Relaxed structures from a DFT study of Cl on S's site next to interstitial H in WS2 (P63/mmc); 2H polytype, at the measured lattice

They can include metastable forms, forms that only their symmetry keeps from distorting, and reference structures, such as a clean host or a free molecule. Many lattices were held, and may come from another functional. Learned potentials proposed many of the starting structures, and made any amorphous part.

A supercell with the defect (1 Cl, 1 H, 79 S and 40 W atoms), relaxed in r2SCAN:
121
Lattice="6.306 -10.9223 0 3.153 0 12.323 -11.0355 -8.1917 0" pbc="T T T"
S -3.15 -18.202 1.516
S -4.727 -15.471 1.515
S -1.58 -15.475 1.515
S -6.306 -12.741 1.516
S -3.154 -12.744 1.516
S -0.01 -12.748 1.502
S 3.155 -12.746 1.498
S -7.883 -10.01 1.517
S -4.731 -10.012 1.512
S -1.582 -10.013 1.504
S 1.576 -10.013 1.494
S 4.737 -10.011 1.504
S -6.309 -7.28 1.516
S -3.163 -7.287 1.502
S -0.002 -7.28 1.494
S 3.158 -7.277 1.502
S -4.736 -4.554 1.506
S -1.579 -4.547 1.498
S 1.579 -4.544 1.505
S 0.003 -1.817 1.509
W -4.728 -17.292 3.079
W -1.576 -17.293 3.084
W -6.306 -14.562 3.078
W -3.152 -14.562 3.083
W -0.002 -14.564 3.076
W -7.883 -11.831 3.08
W -4.729 -11.832 3.081
W -1.577 -11.831 3.076
W 1.576 -11.839 3.058
W 4.729 -11.833 3.07
W -9.459 -9.1 3.081
W -6.306 -9.101 3.082
W -3.153 -9.102 3.076
W 0 -9.101 3.062
W 3.156 -9.101 3.062
W -4.731 -6.372 3.077
W -1.584 -6.368 3.058
W 1.577 -6.368 3.063
W -3.155 -3.641 3.067
W -0.002 -3.64 3.07
S -3.155 -18.203 4.649
S -4.732 -15.473 4.648
S -1.575 -15.471 4.649
S -6.307 -12.743 4.648
S -3.151 -12.739 4.649
S 0.003 -12.74 4.638
S 3.15 -12.743 4.632
S -7.883 -10.012 4.649
S -4.727 -10.011 4.648
S -1.57 -10.007 4.641
S 1.586 -10.025 4.61
S 4.726 -10.013 4.636
S -6.304 -7.281 4.649
S -3.15 -7.28 4.639
S -0.008 -7.266 4.611
S 3.147 -7.284 4.635
S -1.579 -4.552 4.632
S 1.573 -4.552 4.637
S -4.728 -4.549 4.64
S -0.004 -1.822 4.641
Cl 0.513 -8.806 7.191
S 1.561 -11.841 7.644
S -1.589 -6.383 7.645
S -1.575 -17.298 7.7
S -3.159 -14.569 7.713
S -0.016 -14.565 7.683
S 3.149 -14.568 7.655
S -4.735 -11.836 7.74
S -1.627 -11.843 7.736
S 4.744 -11.832 7.672
S -6.314 -9.109 7.714
S -3.185 -9.144 7.736
S 3.273 -9.089 7.668
S 6.335 -9.101 7.7
S -4.736 -6.388 7.682
S 4.758 -6.356 7.702
S 1.65 -6.277 7.67
S 0.012 -3.631 7.674
S 3.174 -3.622 7.71
S 1.583 -0.908 7.7
H -0.902 -9.63 8.078
W 1.614 -9.991 9.145
W 0.039 -7.263 9.146
W 1.579 -15.474 9.232
W -0.01 -12.738 9.245
W 3.148 -12.743 9.216
W -3.151 -7.296 9.245
W 3.172 -7.274 9.242
W -1.576 -4.558 9.216
W -1.577 -15.481 9.268
W -3.166 -12.777 9.308
W -4.764 -10.009 9.309
W 4.757 -10.02 9.256
W 7.89 -10.016 9.273
W -6.309 -7.283 9.268
W 6.309 -7.293 9.279
W 4.726 -4.553 9.29
W 1.586 -4.528 9.26
W -0.004 -1.823 9.251
W 3.145 -1.816 9.281
W -1.739 -10.11 9.384
S -0.002 -9.106 10.673
S -1.568 -17.293 10.839
S 0.022 -14.561 10.808
S 3.157 -14.562 10.786
S 1.584 -11.783 10.76
S 4.711 -11.85 10.81
S 3.133 -9.12 10.782
S 6.309 -9.116 10.842
S -4.713 -6.357 10.809
S -1.527 -6.392 10.76
S 1.553 -6.386 10.784
S 4.721 -6.387 10.842
S -0.023 -3.65 10.811
S 3.142 -3.639 10.85
S 1.557 -0.915 10.837
S -3.153 -14.601 10.856
S -1.568 -11.931 10.902
S -4.746 -11.845 10.869
S -6.337 -9.086 10.858
S -3.231 -9.049 10.902

A supercell with the defect (1 Cl, 79 S and 40 W atoms, charge +1), relaxed in r2SCAN:
120
Lattice="6.306 -10.9223 0 3.153 0 12.323 -11.0355 -8.1917 0" pbc="T T T"
S -3.154 -18.204 1.515
S -4.731 -15.474 1.515
S -1.578 -15.474 1.514
S -6.307 -12.743 1.515
S -3.154 -12.743 1.514
S -0.001 -12.743 1.514
S 3.152 -12.744 1.518
S -7.883 -10.013 1.515
S -4.731 -10.013 1.514
S -1.578 -10.013 1.514
S 1.575 -10.013 1.515
S 4.728 -10.012 1.518
S -6.307 -7.282 1.514
S -3.154 -7.282 1.514
S -0.001 -7.282 1.514
S 3.151 -7.282 1.515
S -4.731 -4.552 1.514
S -1.578 -4.552 1.515
S 1.575 -4.552 1.515
S -0.001 -1.821 1.518
W -4.729 -17.294 3.082
W -1.577 -17.294 3.081
W -6.307 -14.563 3.081
W -3.153 -14.563 3.081
W 0 -14.564 3.08
W -7.883 -11.833 3.081
W -4.73 -11.833 3.08
W -1.577 -11.833 3.08
W 1.575 -11.833 3.082
W 4.729 -11.833 3.085
W -9.459 -9.102 3.081
W -6.306 -9.103 3.081
W -3.154 -9.103 3.08
W -0.001 -9.103 3.081
W 3.151 -9.102 3.082
W -4.73 -6.372 3.08
W -1.577 -6.373 3.081
W 1.575 -6.372 3.081
W -3.154 -3.643 3.082
W -0.001 -3.642 3.082
S -3.153 -18.204 4.648
S -4.73 -15.473 4.648
S -1.577 -15.474 4.647
S -6.306 -12.743 4.647
S -3.153 -12.743 4.647
S -0.001 -12.744 4.647
S 3.151 -12.744 4.648
S -7.883 -10.012 4.648
S -4.729 -10.013 4.647
S -1.577 -10.013 4.647
S 1.575 -10.012 4.648
S 4.729 -10.011 4.649
S -6.306 -7.282 4.647
S -3.154 -7.283 4.647
S -0.001 -7.282 4.647
S 3.152 -7.281 4.648
S -4.731 -4.552 4.647
S -1.577 -4.553 4.648
S 1.576 -4.552 4.648
S 0.001 -1.821 4.649
S -1.583 -17.292 7.674
S -3.146 -14.563 7.675
S 0.003 -14.565 7.673
S 3.155 -14.567 7.674
S -4.721 -11.834 7.675
S -1.57 -11.833 7.672
S 1.583 -11.835 7.672
S 4.738 -11.846 7.674
S -6.303 -9.115 7.674
S -3.147 -9.105 7.672
S 0.009 -9.101 7.671
S 3.166 -9.104 7.674
S 6.324 -9.1 7.674
S -4.732 -6.378 7.675
S -1.574 -6.373 7.672
S 1.584 -6.366 7.674
S 4.74 -6.37 7.674
S -0.004 -3.634 7.674
S 3.168 -3.634 7.674
S 1.582 -0.912 7.716
W -1.571 -15.471 9.245
W 1.577 -15.477 9.241
W -3.144 -12.742 9.242
W 0.005 -12.743 9.239
W 3.154 -12.746 9.244
W -4.72 -10.015 9.245
W -1.568 -10.013 9.238
W 1.585 -10.013 9.238
W 4.746 -10.019 9.241
W 7.889 -9.988 9.246
W -6.311 -7.29 9.242
W -3.15 -7.285 9.239
W 0.006 -7.281 9.238
W 3.163 -7.28 9.239
W 6.314 -7.279 9.245
W -1.576 -4.556 9.243
W 4.74 -4.553 9.245
W 1.583 -4.541 9.241
W -0.017 -1.835 9.245
W 3.181 -1.835 9.246
S -1.566 -17.286 10.814
S -3.145 -14.559 10.812
S 0.007 -14.56 10.809
S 3.152 -14.569 10.81
S -4.717 -11.835 10.812
S -1.567 -11.831 10.808
S 1.579 -11.832 10.807
S 4.724 -11.835 10.812
S -6.289 -9.105 10.814
S -3.141 -9.103 10.808
S 0.01 -9.101 10.804
S 3.163 -9.103 10.804
S 6.308 -9.094 10.813
S -4.729 -6.377 10.806
S -1.573 -6.378 10.806
S 1.584 -6.369 10.804
S 4.736 -6.372 10.809
S -0.001 -3.652 10.812
S 3.165 -3.65 10.813
Cl 1.582 -0.912 10.881
